Relaxed structures: Mg4ZrN4

In Mg4ZrN4, every Zr atom was replaced by Ti, Sn or Hf. Each began in the structure of Mg4ZrN4, and the atoms and the lattice relaxed within its symmetry.

Mg4ZrN4 (P-43m), relaxed in PBEsol (VASP):
{"group": "P-43m", "cell": {"a": 4.906}, "sites": [["Mg", "1a", 0, 0, 0], ["Mg", "3d", 0, 0, 0.5], ["N", "4e", 0.2459, 0.2459, 0.2459], ["Zr", "1b", 0.5, 0.5, 0.5]]}

Mg4TiN4 (P-43m), held on the lattice of Mg4ZrN4, relaxed in PBEsol (VASP):
{"group": "P-43m", "cell": {"a": 4.906}, "sites": [["Mg", "1a", 0, 0, 0], ["Mg", "3d", 0, 0, 0.5], ["N", "4e", 0.2553, 0.2553, 0.2553], ["Ti", "1b", 0.5, 0.5, 0.5]]}
